Relaxed structures from a DFT study of Al on Cu's site paired with one Cu vacancy in Cu3Al (Pmmn)

They can include metastable forms and reference structures, such as a clean host or a free molecule. Learned potentials proposed many of the starting structures, and made any amorphous part.

A periodic cell (Al33Cu94), relaxed in r2SCAN:
127
Lattice="8.3747 0 8.9542 8.3747 0 -8.9542 8.3747 10.2772 0" pbc="T T T"
Al 14.655 7.716 -7.451
Al 10.546 2.571 -7.419
Cu 8.395 2.512 -6.018
Cu 12.568 2.544 -5.967
Al 12.562 5.129 -5.98
Cu 12.559 7.702 -5.966
Cu 16.762 7.712 -5.972
Al 16.772 10.218 -5.92
Cu 6.278 1.282 -5.202
Cu 10.468 1.28 -5.19
Cu 10.468 3.86 -5.201
Cu 14.649 3.854 -5.216
Cu 10.466 6.412 -5.214
Cu 14.661 6.421 -5.214
Cu 14.646 8.996 -5.202
Cu 18.848 8.989 -5.174
Cu 8.379 3.839 -3.756
Cu 8.376 1.291 -3.742
Cu 12.557 1.284 -3.746
Cu 12.558 3.845 -3.748
Cu 12.562 6.424 -3.748
Cu 16.753 6.42 -3.739
Cu 12.557 8.985 -3.743
Cu 16.747 8.966 -3.715
Cu 6.282 -0.001 -2.986
Cu 10.467 0 -2.979
Al 6.28 2.57 -2.974
Al 10.471 2.578 -2.955
Al 14.651 2.566 -2.982
Cu 10.468 5.143 -2.983
Cu 14.655 5.135 -2.99
Al 10.465 7.707 -2.988
Al 14.65 7.703 -2.974
Al 18.848 7.697 -2.952
Al 4.184 0.001 -1.502
Al 8.377 0.001 -1.499
Al 12.561 0.002 -1.502
Cu 16.748 2.545 -1.515
Cu 4.182 2.569 -1.495
Cu 8.377 2.576 -1.489
Cu 12.564 2.575 -1.486
Al 8.373 5.141 -1.5
Al 12.563 5.143 -1.506
Al 16.748 5.122 -1.493
Cu 8.375 7.7 -1.486
Cu 12.555 7.714 -1.494
Cu 16.751 7.695 -1.479
Cu 20.939 7.708 -1.484
Cu 2.09 1.264 -0.719
Cu 6.286 1.282 -0.739
Cu 10.471 1.283 -0.728
Cu 14.657 1.279 -0.731
Cu 18.845 3.844 -0.73
Cu 6.278 3.858 -0.735
Cu 10.467 3.874 -0.727
Cu 14.655 3.86 -0.734
Cu 6.284 6.42 -0.731
Cu 10.468 6.438 -0.726
Cu 14.649 6.421 -0.736
Cu 18.845 6.407 -0.731
Cu 10.464 9.012 -0.727
Cu 14.661 8.999 -0.743
Cu 18.847 8.999 -0.729
Cu 23.026 8.999 -0.739
Cu 4.185 1.288 0.717
Cu 8.374 1.291 0.73
Cu 12.564 1.293 0.736
Al 16.762 1.267 0.692
Cu 16.749 3.831 0.737
Cu 4.2 3.859 0.724
Cu 8.376 3.857 0.735
Cu 12.547 3.868 0.73
Cu 8.382 6.441 0.74
Cu 12.548 6.444 0.732
Cu 16.749 6.422 0.736
Cu 20.94 6.431 0.736
Cu 8.376 9.006 0.727
Cu 12.556 8.998 0.714
Cu 16.748 8.989 0.732
Cu 20.947 8.994 0.737
Cu 6.265 0.002 1.483
Cu 10.474 0.002 1.486
Cu 14.682 0.018 1.507
Al 6.287 2.57 1.499
Al 10.467 2.578 1.499
Al 14.586 2.617 1.527
Cu 6.285 5.143 1.489
Cu 18.843 5.138 1.49
Cu 10.466 5.161 1.498
Cu 14.652 5.155 1.484
Al 14.658 7.713 1.493
Al 18.844 7.706 1.492
Al 10.465 7.795 1.514
Al 12.514 10.275 2.933
Al 12.568 0.001 2.978
Cu 8.377 2.573 2.98
Cu 12.541 2.578 3.002
Al 8.372 5.141 2.979
Al 12.566 5.148 2.976
Al 16.747 5.119 2.969
Cu 12.546 7.733 2.97
Cu 16.752 7.696 2.977
Al 16.743 10.274 2.959
Cu 6.278 1.27 3.739
Cu 10.467 1.277 3.731
Cu 10.465 3.868 3.745
Cu 14.665 3.859 3.748
Cu 10.469 6.422 3.744
Cu 14.649 6.425 3.735
Cu 14.649 8.999 3.736
Cu 18.845 8.995 3.728
Cu 8.377 1.285 5.186
Cu 12.561 1.29 5.213
Cu 8.37 3.845 5.205
Cu 12.563 3.855 5.21
Cu 12.56 6.436 5.202
Cu 16.746 6.419 5.205
Cu 12.562 8.99 5.209
Cu 16.751 8.969 5.176
Cu 10.479 0 5.95
Al 10.468 2.569 5.963
Cu 10.468 5.132 5.971
Cu 14.655 5.138 5.964
Al 14.656 7.708 5.978
Cu 14.645 10.276 5.956
Al 12.563 5.143 7.447
Al 16.754 10.224 7.354

A periodic cell (Al33Cu94), relaxed in r2SCAN:
127
Lattice="8.3747 0 8.9542 8.3747 0 -8.9542 8.3747 10.2772 0" pbc="T T T"
Al 10.606 2.564 -7.457
Al 14.658 7.715 -7.449
Cu 8.381 2.55 -6.003
Al 12.561 5.152 -5.977
Cu 12.563 7.714 -5.963
Cu 16.753 7.697 -5.962
Cu 12.584 2.598 -5.933
Al 16.744 10.23 -5.899
Cu 6.274 1.288 -5.197
Cu 10.485 1.282 -5.234
Cu 10.469 3.862 -5.214
Cu 14.661 3.865 -5.214
Cu 10.464 6.419 -5.212
Cu 14.657 6.42 -5.205
Cu 14.646 8.994 -5.202
Cu 18.854 8.995 -5.214
Cu 8.376 3.849 -3.752
Cu 8.379 1.3 -3.747
Cu 12.56 1.289 -3.747
Cu 12.563 3.863 -3.725
Cu 12.559 6.433 -3.744
Cu 16.751 6.416 -3.732
Cu 12.562 8.99 -3.733
Cu 16.75 8.964 -3.721
Cu 6.283 0.003 -2.985
Cu 10.472 0.001 -2.999
Al 6.278 2.576 -2.965
Al 10.476 2.567 -2.986
Al 14.65 2.565 -2.991
Cu 10.465 5.138 -2.987
Cu 14.659 5.138 -2.984
Al 10.466 7.71 -2.971
Al 14.649 7.707 -2.969
Al 18.85 7.706 -2.974
Al 4.186 0.012 -1.463
Cu 16.74 2.546 -1.518
Cu 4.185 2.56 -1.452
Cu 8.385 2.571 -1.498
Cu 12.564 2.568 -1.49
Al 8.368 5.135 -1.498
Al 12.564 5.147 -1.503
Al 16.757 5.116 -1.487
Cu 8.376 7.698 -1.483
Cu 12.557 7.713 -1.482
Cu 16.747 7.7 -1.484
Cu 20.941 7.71 -1.497
Al 16.756 10.276 -1.506
Al 20.937 10.276 -1.508
Cu 2.096 1.267 -0.738
Cu 6.274 1.278 -0.735
Cu 10.47 1.278 -0.736
Cu 14.662 1.272 -0.732
Cu 6.274 3.843 -0.726
Cu 18.856 3.837 -0.724
Cu 10.468 3.861 -0.739
Cu 14.651 3.858 -0.735
Cu 6.278 6.414 -0.731
Cu 10.467 6.419 -0.733
Cu 14.656 6.42 -0.738
Cu 18.845 6.412 -0.735
Cu 10.467 9.009 -0.73
Cu 14.646 9.012 -0.732
Cu 18.851 8.995 -0.739
Cu 23.029 8.997 -0.737
Cu 8.363 1.289 0.722
Cu 12.565 1.291 0.735
Al 16.769 1.291 0.691
Cu 8.373 3.848 0.734
Cu 16.753 3.83 0.745
Cu 4.209 3.871 0.735
Cu 12.544 3.854 0.728
Cu 8.371 6.428 0.739
Cu 12.557 6.417 0.73
Cu 16.753 6.422 0.732
Cu 20.941 6.454 0.732
Cu 8.364 8.995 0.733
Cu 12.552 8.995 0.736
Cu 16.759 8.983 0.724
Cu 20.945 9 0.734
Cu 2.081 0.005 1.495
Cu 10.473 0.002 1.487
Cu 14.674 0.025 1.51
Al 6.24 2.542 1.481
Al 10.463 2.567 1.499
Al 14.59 2.619 1.534
Cu 6.282 5.138 1.493
Cu 10.464 5.141 1.492
Cu 18.848 5.136 1.484
Cu 14.657 5.151 1.485
Al 10.461 7.711 1.493
Al 14.653 7.709 1.483
Al 18.848 7.705 1.496
Cu 14.644 10.272 1.47
Al 4.184 0.034 2.934
Al 8.378 0.001 2.956
Al 12.564 0.001 2.985
Cu 8.371 2.573 2.97
Cu 12.543 2.571 3.007
Al 8.375 5.135 2.977
Al 12.564 5.141 2.972
Al 16.75 5.133 2.969
Cu 12.56 7.715 2.973
Cu 16.744 7.707 2.969
Cu 6.268 1.276 3.707
Cu 10.471 1.279 3.744
Cu 10.466 3.865 3.745
Cu 10.472 6.42 3.745
Cu 14.654 6.424 3.739
Cu 14.647 8.997 3.725
Cu 18.847 8.993 3.737
Cu 14.656 3.87 3.756
Cu 8.368 1.291 5.173
Cu 12.565 1.294 5.232
Cu 8.375 3.844 5.207
Cu 12.56 3.858 5.212
Cu 12.565 6.434 5.205
Cu 16.746 6.425 5.209
Cu 12.561 8.992 5.194
Cu 16.746 8.968 5.167
Cu 6.264 0.001 5.941
Cu 10.478 0 5.955
Al 10.47 2.57 5.981
Cu 10.473 5.137 5.973
Cu 14.65 5.141 5.973
Al 14.656 7.712 5.977
Al 16.74 10.224 7.339
Al 12.56 5.139 7.455

A periodic cell (Al33Cu94), relaxed in r2SCAN:
127
Lattice="8.3747 0 8.9542 8.3747 0 -8.9542 8.3747 10.2772 0" pbc="T T T"
Al 14.661 7.727 -7.46
Al 10.531 2.609 -7.422
Cu 8.381 2.543 -5.988
Al 12.56 5.138 -5.98
Cu 12.569 7.709 -5.976
Cu 16.742 7.697 -5.964
Cu 12.578 2.569 -5.945
Al 16.749 10.23 -5.907
Cu 6.279 1.284 -5.207
Cu 10.476 1.282 -5.192
Cu 10.471 3.867 -5.197
Cu 14.656 3.856 -5.2
Cu 10.468 6.417 -5.216
Cu 14.654 6.414 -5.207
Cu 14.649 8.989 -5.2
Cu 18.85 8.993 -5.203
Cu 8.372 1.294 -3.742
Cu 12.575 1.291 -3.715
Cu 8.374 3.849 -3.746
Cu 12.567 3.85 -3.736
Cu 12.562 6.424 -3.746
Cu 16.747 6.413 -3.733
Cu 12.565 8.98 -3.746
Cu 16.75 8.962 -3.719
Cu 6.283 -0.001 -2.985
Al 6.279 2.573 -2.971
Al 10.466 2.567 -2.97
Cu 10.475 5.135 -2.979
Cu 14.656 5.127 -2.975
Al 10.467 7.706 -2.975
Al 14.652 7.701 -2.972
Al 18.851 7.704 -2.97
Cu 18.847 10.273 -2.979
Al 14.654 2.536 -2.944
Al 4.183 0.002 -1.504
Al 8.381 0.003 -1.5
Al 12.606 0.036 -1.488
Cu 16.746 2.543 -1.516
Cu 4.181 2.57 -1.49
Cu 8.376 2.569 -1.49
Cu 12.565 2.58 -1.482
Al 8.371 5.143 -1.5
Al 12.566 5.143 -1.496
Al 16.747 5.116 -1.485
Cu 8.37 7.703 -1.485
Cu 12.559 7.712 -1.491
Cu 16.751 7.698 -1.486
Cu 20.951 7.724 -1.488
Cu 2.074 1.273 -0.734
Cu 6.277 1.282 -0.735
Cu 10.485 1.282 -0.73
Cu 14.652 3.841 -0.731
Cu 6.28 3.857 -0.733
Cu 10.457 3.865 -0.731
Cu 18.852 3.859 -0.731
Cu 6.28 6.409 -0.731
Cu 10.468 6.421 -0.732
Cu 14.655 6.432 -0.736
Cu 18.848 6.42 -0.738
Cu 10.47 8.998 -0.736
Cu 14.653 9.006 -0.738
Cu 18.85 9.001 -0.74
Cu 23.043 9.031 -0.739
Cu 4.181 1.294 0.734
Cu 8.376 1.292 0.728
Cu 12.574 1.301 0.733
Al 16.702 1.289 0.657
Cu 16.735 3.81 0.73
Cu 4.203 3.866 0.732
Cu 8.369 3.855 0.736
Cu 12.548 3.853 0.722
Cu 8.373 6.439 0.737
Cu 12.555 6.435 0.732
Cu 16.75 6.419 0.73
Cu 20.942 6.442 0.73
Cu 8.364 9.025 0.72
Cu 12.554 8.993 0.737
Cu 16.749 8.984 0.729
Cu 20.958 9.016 0.722
Cu 2.075 0.029 1.51
Cu 6.275 0.003 1.481
Cu 10.468 0 1.487
Cu 14.665 0.038 1.49
Al 6.279 2.573 1.501
Al 10.461 2.572 1.502
Al 14.576 2.623 1.534
Cu 6.283 5.148 1.497
Cu 10.466 5.145 1.49
Cu 18.837 5.146 1.482
Cu 14.654 5.154 1.479
Al 10.454 7.725 1.5
Al 14.653 7.707 1.489
Al 18.853 7.713 1.487
Al 4.186 0.004 2.986
Al 12.565 0 2.974
Cu 8.369 2.569 2.984
Cu 12.537 2.572 3.009
Al 8.371 5.135 2.979
Al 12.565 5.139 2.971
Al 16.746 5.123 2.964
Cu 12.557 7.708 2.984
Cu 16.752 7.696 2.967
Al 16.744 10.276 2.964
Cu 6.279 1.279 3.735
Cu 10.463 1.274 3.737
Cu 10.462 3.865 3.744
Cu 10.467 6.419 3.745
Cu 14.658 6.419 3.741
Cu 14.652 8.986 3.715
Cu 18.848 8.99 3.73
Cu 14.655 3.866 3.755
Cu 8.362 1.287 5.194
Cu 12.57 1.289 5.21
Cu 8.371 3.839 5.213
Cu 12.561 3.856 5.216
Cu 12.564 6.43 5.208
Cu 16.752 6.419 5.206
Cu 12.563 8.986 5.214
Cu 16.753 8.96 5.165
Cu 14.65 10.257 5.932
Cu 18.862 10.27 5.948
Al 10.474 2.563 5.97
Cu 10.463 5.133 5.972
Cu 14.655 5.139 5.967
Al 14.66 7.706 5.978
Al 16.746 10.236 7.333
Al 12.563 5.147 7.45

A periodic cell (Al33Cu94), relaxed in r2SCAN:
127
Lattice="8.3747 0 8.9542 8.3747 0 -8.9542 8.3747 10.2772 0" pbc="T T T"
Al 14.657 7.718 -7.45
Al 10.541 2.617 -7.427
Cu 8.381 2.544 -6.002
Cu 12.577 2.573 -5.957
Al 12.559 5.14 -5.98
Cu 12.559 7.71 -5.959
Cu 16.75 7.697 -5.963
Al 16.748 10.23 -5.901
Cu 6.279 1.289 -5.201
Cu 10.471 1.292 -5.198
Cu 10.468 3.872 -5.197
Cu 14.658 3.864 -5.212
Cu 10.467 6.427 -5.202
Cu 14.653 6.419 -5.209
Cu 14.643 8.997 -5.2
Cu 18.852 8.995 -5.221
Cu 8.375 1.299 -3.74
Cu 12.56 1.292 -3.742
Cu 8.377 3.849 -3.748
Cu 12.561 3.854 -3.74
Cu 12.556 6.429 -3.739
Cu 16.752 6.414 -3.738
Cu 12.549 8.982 -3.719
Cu 16.754 8.965 -3.724
Cu 6.28 0.002 -2.983
Al 6.277 2.572 -2.97
Al 10.471 2.572 -2.97
Al 14.655 2.569 -2.979
Cu 10.468 5.146 -2.976
Cu 14.652 5.142 -2.983
Al 14.655 7.708 -2.973
Al 18.849 7.702 -2.98
Cu 18.842 10.274 -2.99
Al 10.466 7.739 -2.937
Cu 16.754 2.537 -1.517
Cu 4.176 2.561 -1.491
Cu 8.373 2.568 -1.493
Cu 12.565 2.568 -1.492
Al 8.374 5.136 -1.492
Al 12.564 5.139 -1.497
Al 16.753 5.118 -1.495
Cu 8.379 7.688 -1.474
Cu 12.554 7.703 -1.478
Cu 16.748 7.701 -1.487
Cu 20.945 7.713 -1.491
Al 12.525 10.247 -1.493
Al 16.743 10.273 -1.501
Al 20.943 10.274 -1.504
Cu 2.085 1.252 -0.737
Cu 6.276 1.278 -0.737
Cu 10.47 1.271 -0.736
Cu 14.658 1.277 -0.734
Cu 10.466 3.84 -0.734
Cu 6.278 3.857 -0.735
Cu 14.655 3.857 -0.733
Cu 18.845 3.867 -0.732
Cu 6.271 6.414 -0.73
Cu 10.47 6.415 -0.738
Cu 14.663 6.415 -0.736
Cu 18.845 6.422 -0.739
Cu 14.638 8.997 -0.734
Cu 18.847 8.997 -0.74
Cu 23.051 9 -0.731
Cu 4.174 1.274 0.721
Cu 8.376 1.292 0.729
Cu 12.559 1.295 0.735
Al 16.753 1.273 0.684
Cu 16.752 3.824 0.735
Cu 4.204 3.86 0.724
Cu 8.372 3.852 0.731
Cu 12.546 3.867 0.726
Cu 8.381 6.445 0.733
Cu 12.551 6.45 0.726
Cu 16.754 6.422 0.734
Cu 20.938 6.434 0.736
Cu 8.386 9.002 0.73
Cu 12.546 8.994 0.73
Cu 16.747 8.985 0.729
Cu 20.948 8.992 0.734
Cu 2.079 0.017 1.49
Cu 6.283 0.002 1.489
Cu 14.662 0.025 1.511
Al 6.274 2.567 1.496
Al 10.466 2.576 1.497
Al 14.588 2.618 1.529
Cu 6.288 5.146 1.489
Cu 10.464 5.147 1.482
Cu 14.654 5.154 1.482
Cu 18.843 5.152 1.49
Al 10.464 7.732 1.457
Al 14.659 7.711 1.495
Al 18.845 7.71 1.494
Cu 18.848 10.276 1.482
Al 4.186 0.005 2.973
Cu 8.371 2.57 2.974
Cu 12.545 2.573 2.999
Al 8.377 5.137 2.973
Al 12.563 5.14 2.969
Al 16.752 5.13 2.97
Cu 12.562 7.712 2.982
Cu 16.754 7.701 2.983
Al 16.754 10.271 2.968
Al 20.933 10.276 2.988
Cu 6.282 1.279 3.739
Cu 10.466 1.288 3.72
Cu 10.465 3.866 3.743
Cu 10.47 6.423 3.732
Cu 14.659 6.42 3.741
Cu 14.658 8.997 3.739
Cu 18.847 8.993 3.735
Cu 14.658 3.867 3.754
Cu 8.374 1.287 5.185
Cu 12.565 1.291 5.215
Cu 8.373 3.842 5.206
Cu 12.561 3.851 5.211
Cu 12.564 6.426 5.206
Cu 16.753 6.422 5.215
Cu 12.559 8.986 5.204
Cu 16.765 8.963 5.195
Cu 10.48 0.017 5.933
Cu 6.276 0.002 5.959
Al 10.469 2.573 5.973
Cu 10.468 5.139 5.962
Cu 14.659 5.144 5.973
Al 14.655 7.712 5.979
Al 12.556 5.138 7.447
Al 16.789 10.193 7.359

A periodic cell (Al33Cu94), relaxed in r2SCAN:
127
Lattice="8.3747 0 8.9542 8.3747 0 -8.9542 8.3747 10.2772 0" pbc="T T T"
Al 14.66 7.721 -7.455
Al 10.549 2.618 -7.417
Cu 8.377 2.551 -5.997
Al 12.565 5.135 -5.969
Cu 12.56 7.709 -5.972
Cu 16.75 7.696 -5.961
Cu 12.586 2.575 -5.941
Al 16.746 10.232 -5.904
Cu 6.279 1.292 -5.218
Cu 10.473 1.285 -5.199
Cu 10.474 3.87 -5.192
Cu 14.659 3.862 -5.206
Cu 10.467 6.422 -5.213
Cu 14.653 6.428 -5.226
Cu 14.647 8.997 -5.206
Cu 18.852 8.997 -5.207
Cu 8.371 3.849 -3.755
Cu 8.373 1.295 -3.743
Cu 12.565 1.292 -3.734
Cu 12.579 3.85 -3.71
Cu 12.559 6.428 -3.741
Cu 16.748 6.415 -3.728
Cu 12.56 8.985 -3.748
Cu 16.752 8.966 -3.721
Cu 6.282 0.004 -2.994
Cu 10.473 0.004 -2.981
Al 6.279 2.571 -2.98
Al 10.468 2.575 -2.97
Cu 10.472 5.143 -2.98
Cu 14.655 5.157 -3.002
Al 10.466 7.709 -2.974
Al 14.651 7.713 -2.977
Al 18.846 7.706 -2.972
Al 14.658 2.596 -2.939
Cu 16.753 2.531 -1.508
Cu 4.183 2.572 -1.493
Cu 8.377 2.572 -1.494
Cu 12.573 2.565 -1.476
Al 8.379 5.136 -1.5
Al 12.602 5.113 -1.486
Al 16.703 5.084 -1.473
Cu 8.375 7.693 -1.486
Cu 12.563 7.703 -1.491
Cu 16.743 7.69 -1.485
Cu 20.94 7.709 -1.491
Al 12.566 10.275 -1.509
Al 16.746 10.274 -1.506
Al 20.938 10.276 -1.496
Cu 2.102 1.266 -0.73
Cu 6.279 1.287 -0.736
Cu 10.463 1.277 -0.731
Cu 14.664 1.274 -0.734
Cu 6.282 3.858 -0.739
Cu 10.479 3.858 -0.732
Cu 18.83 3.853 -0.73
Cu 6.279 6.409 -0.736
Cu 10.471 6.415 -0.736
Cu 14.653 6.413 -0.746
Cu 18.84 6.414 -0.742
Cu 10.468 8.995 -0.734
Cu 14.652 9.015 -0.737
Cu 18.843 8.996 -0.737
Cu 23.035 8.982 -0.732
Cu 4.192 1.289 0.734
Cu 8.37 1.288 0.728
Cu 12.569 1.305 0.727
Al 16.749 1.301 0.688
Cu 8.376 3.849 0.733
Cu 16.742 3.827 0.74
Cu 4.203 3.862 0.727
Cu 12.544 3.865 0.731
Cu 8.371 6.434 0.741
Cu 12.567 6.421 0.723
Cu 16.738 6.407 0.722
Cu 20.942 6.436 0.734
Cu 8.375 9.006 0.731
Cu 12.555 8.99 0.73
Cu 16.748 8.983 0.724
Cu 20.942 8.995 0.732
Cu 2.078 0.023 1.508
Cu 6.276 0.001 1.49
Cu 10.477 0.002 1.482
Cu 14.669 0.022 1.5
Al 6.282 2.57 1.502
Al 10.46 2.57 1.503
Al 14.582 2.634 1.485
Cu 6.284 5.141 1.488
Cu 10.454 5.146 1.496
Cu 14.655 5.144 1.453
Cu 18.85 5.152 1.489
Al 10.469 7.713 1.498
Al 14.654 7.708 1.486
Al 18.837 7.707 1.488
Al 4.188 0.004 2.979
Al 12.565 0.003 2.972
Cu 8.369 2.572 2.987
Cu 12.544 2.576 2.998
Al 8.368 5.133 2.989
Al 12.564 5.145 2.969
Al 16.748 5.134 2.964
Cu 12.565 7.71 2.98
Cu 16.744 7.7 2.968
Al 16.748 10.275 2.957
Cu 10.467 1.277 3.737
Cu 10.461 3.866 3.748
Cu 14.656 3.869 3.735
Cu 10.468 6.421 3.747
Cu 14.657 6.427 3.743
Cu 14.652 9 3.736
Cu 18.844 8.995 3.731
Cu 6.282 1.285 3.75
Cu 8.373 1.286 5.185
Cu 12.567 1.289 5.207
Cu 8.36 3.84 5.236
Cu 12.564 3.854 5.207
Cu 12.564 6.432 5.208
Cu 16.748 6.425 5.207
Cu 12.564 8.989 5.21
Cu 16.748 8.968 5.169
Cu 6.269 0.005 5.964
Cu 10.478 0.003 5.955
Al 10.475 2.57 5.973
Cu 10.463 5.139 5.972
Cu 14.655 5.138 5.963
Al 14.658 7.711 5.979
Al 16.752 10.217 7.347
Al 12.553 5.138 7.45

A periodic cell (Al33Cu94), relaxed in r2SCAN:
127
Lattice="8.3747 0 8.9542 8.3747 0 -8.9542 8.3747 10.2772 0" pbc="T T T"
Al 14.662 7.715 -7.452
Al 10.543 2.596 -7.385
Cu 8.389 2.546 -5.985
Al 12.561 5.142 -5.973
Cu 12.565 7.711 -5.971
Cu 16.754 7.699 -5.959
Cu 12.581 2.581 -5.94
Al 16.784 10.254 -5.88
Cu 6.294 1.287 -5.203
Cu 10.471 3.872 -5.204
Cu 14.669 3.867 -5.207
Cu 10.467 6.441 -5.212
Cu 14.658 6.421 -5.209
Cu 14.652 8.996 -5.21
Cu 18.851 8.995 -5.211
Cu 8.382 3.833 -3.757
Cu 8.379 1.297 -3.74
Cu 12.556 1.293 -3.74
Cu 12.558 3.84 -3.746
Cu 12.562 6.426 -3.746
Cu 16.751 6.419 -3.736
Cu 12.561 8.982 -3.744
Cu 16.759 8.979 -3.726
Cu 10.468 0.009 -3.023
Al 6.273 2.571 -2.969
Al 10.47 2.556 -3.019
Al 14.663 2.569 -2.975
Cu 10.469 5.137 -2.993
Cu 14.654 5.136 -2.988
Al 10.466 7.705 -2.976
Al 14.657 7.708 -2.976
Al 18.849 7.708 -2.979
Cu 14.648 10.275 -2.983
Al 4.182 0.003 -1.495
Cu 16.756 2.543 -1.501
Cu 4.179 2.567 -1.481
Cu 8.374 2.567 -1.496
Cu 12.565 2.569 -1.494
Al 8.376 5.136 -1.505
Al 12.562 5.142 -1.509
Al 16.751 5.119 -1.491
Cu 8.372 7.695 -1.487
Cu 12.56 7.712 -1.491
Cu 16.754 7.699 -1.489
Cu 20.937 7.71 -1.495
Al 16.75 10.274 -1.509
Al 20.936 10.273 -1.512
Cu 10.471 1.278 -0.755
Cu 2.089 1.272 -0.728
Cu 6.273 1.277 -0.728
Cu 14.662 1.272 -0.73
Cu 18.846 3.85 -0.719
Cu 6.282 3.859 -0.734
Cu 10.467 3.855 -0.749
Cu 14.654 3.858 -0.732
Cu 6.278 6.416 -0.734
Cu 10.469 6.415 -0.733
Cu 14.656 6.417 -0.738
Cu 18.845 6.413 -0.736
Cu 10.464 8.992 -0.743
Cu 14.651 8.998 -0.734
Cu 18.846 8.992 -0.734
Cu 23.035 8.997 -0.734
Cu 8.379 1.289 0.719
Cu 12.557 1.291 0.724
Al 16.756 1.288 0.715
Cu 16.752 3.831 0.748
Cu 4.202 3.862 0.732
Cu 8.377 3.851 0.728
Cu 12.543 3.867 0.723
Cu 8.373 6.429 0.737
Cu 12.559 6.438 0.73
Cu 16.752 6.423 0.733
Cu 20.939 6.432 0.732
Cu 8.375 8.998 0.74
Cu 12.55 8.997 0.741
Cu 16.75 8.985 0.726
Cu 20.944 8.989 0.731
Cu 4.171 1.293 0.761
Cu 2.074 0.013 1.51
Cu 10.473 0.003 1.479
Cu 14.671 0.018 1.507
Al 6.286 2.567 1.5
Al 10.467 2.571 1.491
Al 14.579 2.616 1.53
Cu 6.281 5.138 1.495
Cu 10.465 5.14 1.486
Cu 14.66 5.149 1.489
Cu 18.843 5.147 1.494
Al 10.462 7.71 1.501
Al 14.652 7.711 1.494
Al 18.845 7.709 1.495
Cu 14.646 10.276 1.49
Al 4.146 0.033 2.999
Al 8.369 0 2.958
Al 12.57 0.005 2.975
Cu 8.373 2.567 2.974
Cu 12.545 2.571 2.999
Al 8.379 5.136 2.975
Al 12.561 5.141 2.971
Al 16.75 5.13 2.977
Cu 12.556 7.716 2.985
Cu 16.749 7.702 2.972
Cu 6.271 1.279 3.742
Cu 10.468 1.279 3.733
Cu 10.466 3.856 3.743
Cu 10.47 6.401 3.746
Cu 14.655 6.421 3.74
Cu 14.651 8.995 3.731
Cu 18.846 9.004 3.731
Cu 14.65 3.868 3.755
Cu 8.374 1.288 5.182
Cu 12.567 1.291 5.211
Cu 8.38 3.844 5.211
Cu 12.557 3.854 5.215
Cu 12.564 6.432 5.206
Cu 16.748 6.419 5.207
Cu 12.553 9.002 5.201
Cu 16.751 8.965 5.173
Cu 10.481 0 5.95
Al 10.47 2.568 5.976
Cu 10.469 5.137 5.974
Cu 14.659 5.136 5.966
Al 14.652 7.711 5.975
Cu 14.653 10.274 5.957
Al 12.56 5.139 7.45
Al 16.756 10.227 7.354
